Relaxed structures from a DFT study of a free-standing (101) film of 8 cation layers cut from polar orthorhombic (Pca21) HfO2; polar axis c, with 1 × (NH2⁻ added on the positive face and H⁺ added on the negative face) per 36 Å² cell

They can include metastable forms, forms that only their symmetry keeps from distorting, and reference structures, such as a clean host or a free molecule. Many lattices were held, and may come from another functional. Learned potentials proposed many of the starting structures, and made any amorphous part.

A film (3 H, 16 Hf, 1 N and 32 O atoms), relaxed in r2SCAN+rVV10:
52
Lattice="5.0147 0 0 0 7.2581 0 0 0 29" pbc="T T F"
H 4.214 1.659 7
H 3.774 0.142 7.407
O 1.936 5.937 7.444
N 4.326 0.946 7.715
O 1.951 2.3 8.159
Hf 1.226 4.283 8.348
Hf 1.263 0.358 8.419
O 4.35 3.764 8.462
O 0.412 6.012 9.415
Hf 3.637 2.249 9.697
O 2.714 0.158 9.963
O 2.242 4.022 10.058
O 0.382 1.35 10.18
Hf 3.74 5.551 10.36
O 4.602 3.88 11.096
Hf 1.364 0.339 11.724
O 2.754 2.024 11.728
Hf 1.355 3.655 12.041
O 2.294 5.593 11.972
O 4.608 6.58 11.959
O 0.441 1.949 12.834
O 2.289 0.176 13.64
Hf 3.67 5.684 13.621
O 0.389 4.625 13.719
Hf 3.677 1.791 13.78
O 2.725 3.669 13.751
O 4.611 0.076 14.613
Hf 1.344 3.785 15.406
O 4.637 2.715 15.502
O 2.701 5.542 15.47
O 2.296 1.8 15.56
Hf 1.332 7.186 15.633
O 0.368 5.436 16.386
Hf 3.67 1.931 17.176
O 0.365 0.823 17.334
O 2.324 3.664 17.266
Hf 3.661 5.278 17.43
O 2.721 7.178 17.39
O 4.662 3.546 18.2
Hf 1.356 0.006 19.015
O 2.663 1.799 19.076
O 4.625 6.205 19.147
O 2.293 5.291 19.192
Hf 1.274 3.47 19.415
O 0.333 1.623 20.029
Hf 3.693 5.399 20.785
Hf 3.584 1.556 20.874
O 0.333 4.369 20.922
O 2.331 7.204 20.884
O 2.859 3.414 21.12
O 4.506 7.056 21.942
H 0.459 7.036 22

A film (3 H, 16 Hf, 1 N and 32 O atoms), relaxed in r2SCAN+rVV10:
52
Lattice="5.0147 0 0 0 7.2581 0 0 0 30.1" pbc="T T F"
H 1.147 6.037 7.01
N 0.759 5.979 7.949
H 4.756 5.955 7.856
O 2.254 2.088 9.273
Hf 1.38 4.208 9.379
O 2.895 5.806 9.392
Hf 1.548 0.144 9.592
O 4.614 3.469 9.574
O 0.56 5.853 10.526
Hf 3.685 2.277 10.975
O 0.38 1.156 11.065
O 2.8 0.25 11.216
O 2.264 3.909 11.169
Hf 3.733 5.554 11.309
O 4.597 3.865 12.176
Hf 1.352 0.327 12.838
O 2.73 2.057 12.913
O 2.313 5.601 13.016
O 4.631 6.573 13.024
Hf 1.355 3.7 13.143
O 0.397 1.951 13.847
O 2.287 0.177 14.734
Hf 3.68 5.703 14.67
O 0.395 4.643 14.815
Hf 3.673 1.806 14.885
O 2.727 3.7 14.857
O 4.627 0.091 15.685
Hf 1.361 3.814 16.507
O 4.657 2.728 16.587
O 2.723 5.568 16.558
O 2.306 1.818 16.652
Hf 1.342 7.199 16.724
O 0.388 5.46 17.485
Hf 3.686 1.952 18.266
O 0.376 0.841 18.423
O 2.342 3.684 18.358
Hf 3.672 5.303 18.516
O 2.734 7.201 18.482
O 4.68 3.567 19.284
Hf 1.368 0.028 20.105
O 2.677 1.822 20.165
O 4.638 6.227 20.236
O 2.306 5.313 20.28
Hf 1.288 3.492 20.504
O 0.346 1.646 21.118
Hf 3.705 5.422 21.874
Hf 3.597 1.579 21.964
O 0.346 4.39 22.009
O 2.343 7.226 21.973
O 2.872 3.437 22.209
O 4.519 7.079 23.032
H 0.472 7.059 23.09

A film (3 H, 16 Hf, 1 N and 32 O atoms), relaxed in r2SCAN+rVV10:
52
Lattice="5.0147 0 0 0 7.2581 0 0 0 29.6" pbc="T T F"
H 4.713 1.198 7.003
H 4.244 6.959 7.497
N 4.953 0.422 7.607
O 2.587 5.738 8.702
O 2.218 2.155 8.828
Hf 1.41 0.233 9.041
Hf 1.375 4.082 8.985
O 4.523 3.506 9.096
O 0.394 5.88 9.82
Hf 3.689 2.239 10.485
O 2.797 0.214 10.689
O 0.415 1.221 10.672
O 2.234 3.908 10.724
Hf 3.684 5.55 10.756
O 4.586 3.892 11.68
Hf 1.369 0.319 12.349
O 2.741 2.047 12.423
O 2.296 5.599 12.517
O 4.644 6.533 12.475
Hf 1.328 3.688 12.68
O 0.405 1.948 13.384
Hf 3.682 5.7 14.148
O 2.304 0.171 14.245
O 0.394 4.639 14.336
Hf 3.676 1.804 14.401
O 2.728 3.697 14.366
O 4.645 0.075 15.169
Hf 1.37 3.81 16.023
O 4.663 2.723 16.103
O 2.736 5.562 16.059
O 2.314 1.81 16.164
Hf 1.35 7.189 16.228
O 0.401 5.456 17.002
Hf 3.694 1.946 17.78
O 0.381 0.831 17.929
O 2.35 3.679 17.869
Hf 3.68 5.298 18.022
O 2.741 7.194 17.99
O 4.686 3.562 18.796
Hf 1.374 0.02 19.612
O 2.681 1.815 19.675
O 4.643 6.222 19.746
O 2.313 5.307 19.789
Hf 1.294 3.485 20.015
O 0.35 1.638 20.625
Hf 3.711 5.415 21.382
Hf 3.603 1.571 21.473
O 0.352 4.384 21.52
O 2.348 7.219 21.482
O 2.878 3.43 21.717
O 4.524 7.072 22.541
H 0.478 7.052 22.597
